Relaxed surfaces of Ga2O3 (C2/m)

Miller indices refer to the conventional cell with roughly a = 12.2 Å, b = 3.0 Å, c = 5.8 Å, beta = 103.8°. A slab's termination, or an adsorbate's site, needn't be the most stable one. Unless it was free, the lattice is the bulk crystal's, which may come from another functional.

A (100) slab (12 Ga and 18 O atoms), relaxed in r2SCAN+rVV10:
30
Lattice="3.0326 0 0 0 5.7967 0 0 0 29.8931" pbc="T T F"
O 0 0.187 6.99
O 0 2.691 7.007
Ga 1.516 1.436 7.257
Ga 0 4.341 7.867
O 1.516 4.353 8.93
O 1.516 1.417 9.148
Ga 0 1.448 10.169
Ga 1.516 4.261 10.876
O 0 3.061 11.012
O 0 5.631 11.074
O 1.516 4.471 12.902
O 1.516 1.268 12.97
Ga 0 0.048 13.078
Ga 1.516 2.873 13.853
O 0 2.908 14.89
O 0 5.737 15.003
Ga 1.516 5.772 16.04
Ga 0 2.8 16.815
O 1.516 1.58 16.923
O 1.516 4.174 16.992
O 0 3.013 18.819
O 0 5.583 18.881
Ga 1.516 4.384 19.017
Ga 0 1.4 19.724
O 1.516 1.431 20.745
O 1.516 4.291 20.963
Ga 0 4.304 22.026
Ga 1.516 1.412 22.636
O 0 0.157 22.887
O 0 2.661 22.904

A (100) slab (16 Ga and 24 O atoms), relaxed in r2SCAN+rVV10 with the first 12 atoms held:
40
Lattice="3.0326 0 0 0 5.7967 0 0 0 35.8192" pbc="T T F"
O 0 2.916 14.904
O 0 5.729 14.989
Ga 1.516 5.768 16.024
Ga 0 2.782 16.83
O 1.516 1.574 16.908
O 1.516 4.18 16.997
O 0 3.006 18.822
O 0 5.613 18.911
Ga 1.516 4.405 18.989
Ga 0 1.419 19.796
O 1.516 1.458 20.83
O 1.516 4.271 20.916
O 0 0.187 6.987
O 0 2.691 7.005
Ga 1.516 1.436 7.254
Ga 0 4.341 7.865
O 1.516 4.353 8.928
O 1.516 1.416 9.145
Ga 0 1.449 10.165
Ga 1.516 4.259 10.875
O 0 3.061 11.008
O 0 5.632 11.072
O 1.516 4.47 12.899
O 1.516 1.273 12.973
Ga 0 0.05 13.069
Ga 1.516 2.876 13.864
Ga 0 4.311 21.955
Ga 1.516 1.34 22.75
O 0 0.118 22.846
O 0 2.717 22.92
O 1.516 1.555 24.748
O 1.516 4.126 24.812
Ga 0 2.928 24.944
Ga 1.516 5.738 25.655
O 0 5.771 26.674
O 0 2.834 26.891
Ga 1.516 2.845 27.954
Ga 0 5.751 28.565
O 1.516 1.204 28.832
O 1.516 4.496 28.815
